Relaxed surfaces of HgMgSe2 (I-42d)

Miller indices refer to the conventional cell with roughly a = 6.1 Å, c = 12.0 Å. A slab's termination, or an adsorbate's site, needn't be the most stable one. Unless it was free, the lattice is the bulk crystal's, which may come from another functional.

A (110) slab (6 Hg, 6 Mg and 12 Se atoms), relaxed in r2SCAN+rVV10:
24
Lattice="7.413 0 0 -2.5399 6.9643 0 0 0 25.0749" pbc="T T F"
Se -1.285 6.035 6.922
Se 3.671 2.714 7.105
Hg 3.421 0.238 7.787
Mg 5.898 3.665 7.76
Hg -2.453 6.865 9.096
Mg 2.478 3.439 9.234
Se 0.072 2.575 9.369
Se 2.456 5.993 9.5
Se 3.719 2.504 11.326
Se -1.214 6.112 11.435
Hg -1.192 3.459 11.617
Mg 1.227 6.902 11.573
Hg 2.515 3.459 13.458
Mg -2.48 6.902 13.502
Se 2.492 6.112 13.64
Se 0.012 2.504 13.749
Se -1.251 5.993 15.575
Se 3.778 2.575 15.706
Mg -1.229 3.439 15.841
Hg 1.253 6.865 15.979
Hg 7.128 0.238 17.288
Mg 2.192 3.665 17.315
Se -0.035 2.714 17.97
Se 2.422 6.035 18.153

A (102) slab (10 Hg, 10 Mg and 20 Se atoms), relaxed in r2SCAN+rVV10:
40
Lattice="6.0103 0 0 0 17.0896 0 0 0 22.9951" pbc="T T F"
Se 4.515 2.199 6.934
Se 4.56 6.405 7.015
Se 4.389 14.975 7.048
Se 4.43 10.578 7.148
Mg 5.727 4.282 7.659
Mg 5.715 8.512 7.735
Hg 5.676 0.011 7.752
Hg 5.584 12.802 7.758
Hg 3.234 2.217 9.219
Mg 3.073 14.989 9.249
Hg 3.257 6.397 9.289
Mg 3.083 10.672 9.307
Se 1.69 12.831 9.334
Se 1.654 0.023 9.434
Se 1.538 4.305 9.389
Se 1.622 8.567 9.357
Se 4.579 15.086 11.372
Mg 0.126 0.058 11.478
Se 4.675 2.181 11.498
Mg 0.126 4.304 11.517
Hg 0.079 8.583 11.535
Se 4.474 10.726 11.498
Hg 0.079 12.868 11.46
Se 4.579 6.366 11.623
Se 1.538 0.057 13.606
Se 1.654 4.339 13.561
Se 1.622 12.885 13.638
Mg 3.073 6.463 13.746
Se 1.69 8.62 13.661
Mg 3.083 10.78 13.688
Hg 3.257 15.055 13.706
Hg 3.234 2.145 13.777
Hg 5.676 4.351 15.243
Hg 5.584 8.65 15.237
Mg 5.727 0.08 15.336
Mg 5.715 12.94 15.26
Se 4.43 10.874 15.847
Se 4.389 6.477 15.947
Se 4.56 15.047 15.98
Se 4.515 2.163 16.061

A (101) slab (12 Hg, 12 Mg and 24 Se atoms), relaxed in r2SCAN+rVV10 with the first 22 atoms held:
48
Lattice="7.413 0 0 -2.5399 10.9886 0 0 0 30.481" pbc="T T F"
Hg 4.976 1.081 11.874
Hg 0 6.575 11.874
Se 3.77 3.36 12.547
Se -1.207 8.854 12.547
Hg 1.27 2.724 13.22
Hg 3.706 8.219 13.22
Se -0.011 4.936 13.976
Se 2.425 10.431 13.976
Mg 4.976 4.368 14.567
Mg 0 9.862 14.567
Se 1.258 0.985 15.24
Se 3.695 6.479 15.24
Mg 6.246 0.517 15.914
Mg 1.27 6.012 15.914
Se 5.04 2.696 16.505
Se 0.063 8.191 16.505
Hg 2.54 2.161 17.261
Hg 4.976 7.655 17.261
Se 1.333 4.441 17.934
Se 3.77 9.935 17.934
Hg 6.246 3.805 18.607
Hg 1.27 9.299 18.607
Se 1.503 7.185 7.139
Hg -0.602 8.184 7.854
Se 2.489 4.087 8.401
Se 4.896 9.707 8.365
Mg 2.707 8.49 8.886
Hg 3.189 1.801 8.972
Mg 0.291 3.788 9.626
Se 6.085 5.638 9.76
Se 1.232 10.582 9.947
Mg 3.767 4.999 10.521
Mg -1.354 10.352 10.505
Se 0.081 1.668 11.049
Se 2.511 7.151 11.13
Se 2.507 0.495 19.377
Se 5.025 6.11 19.409
Mg 2.628 5.352 19.942
Mg 0.046 0.02 19.999
Se 1.079 7.41 20.522
Se 6.324 2.171 20.71
Mg 3.844 2.04 20.857
Mg -1.325 7.118 21.625
Hg 3.022 8.482 21.585
Se 2.833 3.97 22.052
Se 5.157 9.512 22.125
Hg 0.403 4.337 22.525
Se 5.918 5.514 23.489
